Relaxed crystal structures

Ba4Ta7O15 (P4/mmm), relaxed in r2SCAN:
{"group": "P4/mmm", "cell": {"a": 4.14, "c": 20.418}, "sites": [["Ba", "2h", 0.5, 0.5, 0.0993], ["Ba", "2h", 0.5, 0.5, 0.3011], ["Ta", "1a", 0, 0, 0], ["Ta", "2g", 0, 0, 0.1993], ["Ta", "2g", 0, 0, 0.4027], ["Ta", "2e", 0, 0.5, 0.5], ["O", "2f", 0, 0.5, 0], ["O", "2g", 0, 0, 0.1005], ["O", "2g", 0, 0, 0.2966], ["O", "4i", 0, 0.5, 0.1985], ["O", "4i", 0, 0.5, 0.3957], ["O", "1d", 0.5, 0.5, 0.5]]}

Ba5Ta6O18 (Pmmm), relaxed in r2SCAN:
{"group": "Pmmm", "cell": {"a": 4.062, "b": 8.12, "c": 12.184}, "sites": [["Ba", "1b", 0.5, 0, 0], ["Ba", "2s", 0.5, 0, 0.3297], ["Ba", "2t", 0.5, 0.5, 0.3278], ["Ta", "4u", 0, 0.2562, 0.1614], ["Ta", "2n", 0, 0.2504, 0.5], ["O", "2m", 0, 0.243, 0], ["O", "4u", 0, 0.251, 0.3327], ["O", "4v", 0.5, 0.2468, 0.1684], ["O", "2q", 0, 0, 0.1663], ["O", "2r", 0, 0.5, 0.1699], ["O", "2p", 0.5, 0.2499, 0.5], ["O", "1c", 0, 0, 0.5], ["O", "1g", 0, 0.5, 0.5]]}

Ba3Ta4O12 (P4/mmm), relaxed in r2SCAN:
{"group": "P4/mmm", "cell": {"a": 4.035, "c": 16.27}, "sites": [["Ba", "2h", 0.5, 0.5, 0.2417], ["Ba", "1d", 0.5, 0.5, 0.5], ["Ta", "2g", 0, 0, 0.1163], ["Ta", "2g", 0, 0, 0.373], ["O", "1a", 0, 0, 0], ["O", "4i", 0, 0.5, 0.1279], ["O", "2g", 0, 0, 0.2489], ["O", "4i", 0, 0.5, 0.3747], ["O", "1b", 0, 0, 0.5]]}

Ba3Ta3O10 (Cmcm), relaxed in r2SCAN:
{"group": "Cmcm", "cell": {"a": 4.047, "b": 28.742, "c": 8.025}, "sites": [["Ba", "4c", 0, 0.5732, 0.25], ["Ba", "4c", 0, 0.4253, 0.25], ["Ba", "4c", 0, 0.7346, 0.25], ["Ta", "4a", 0, 0, 0], ["Ta", "8f", 0, 0.1476, 1.0012], ["O", "4b", 0, 0.5, 0], ["O", "4c", 0, 0.0009, 0.25], ["O", "8f", 0, 0.0701, 0.9945], ["O", "8f", 0, 0.6406, 0.0028], ["O", "4c", 0, 0.1372, 0.25], ["O", "4c", 0, 0.8555, 0.25], ["O", "8f", 0, 0.2112, 0.0291]]}

Ba3Ta4O12 (I4/mmm), relaxed in r2SCAN:
{"group": "I4/mmm", "cell": {"a": 5.715, "c": 16.187}, "sites": [["Ba", "2a", 0, 0, 0], ["Ba", "4e", 0, 0, 0.2534], ["Ta", "8g", 0, 0.5, 0.122], ["O", "4c", 0, 0.5, 0], ["O", "4d", 0, 0.5, 0.25], ["O", "16m", 0.2459, 0.2459, 0.1266]]}

Ba3Ta4O12 (P4/mmm), relaxed in r2SCAN:
{"group": "P4/mmm", "cell": {"a": 16.11, "c": 4.044}, "sites": [["Ba", "1b", 0, 0, 0.5], ["Ba", "4k", 0.1973, 0.1973, 0.5], ["Ba", "2e", 0, 0.5, 0.5], ["Ba", "4o", 0.2492, 0.5, 0.5], ["Ba", "1d", 0.5, 0.5, 0.5], ["Ta", "4l", 0.1767, 0, 0], ["Ta", "8p", 0.3733, 0.1219, 0], ["Ta", "4j", 0.3706, 0.3706, 0], ["O", "4m", 0.176, 0, 0.5], ["O", "8q", 0.3747, 0.1259, 0.5], ["O", "4k", 0.3746, 0.3746, 0.5], ["O", "4j", 0.0848, 0.0848, 0], ["O", "8p", 0.2521, 0.0993, 0], ["O", "4l", 0.3906, 0, 0], ["O", "4n", 0.1305, 0.5, 0], ["O", "8p", 0.3683, 0.2459, 0], ["O", "4n", 0.3714, 0.5, 0]]}

Ba3Ta4O12 (P4/mmm), relaxed in r2SCAN:
{"group": "P4/mmm", "cell": {"a": 5.711, "c": 8.106}, "sites": [["Ba", "1a", 0, 0, 0], ["Ba", "1b", 0, 0, 0.5], ["Ba", "1d", 0.5, 0.5, 0.5], ["Ta", "4i", 0, 0.5, 0.2438], ["O", "2f", 0, 0.5, 0], ["O", "2e", 0, 0.5, 0.5], ["O", "8r", 0.2463, 0.2463, 0.2528]]}
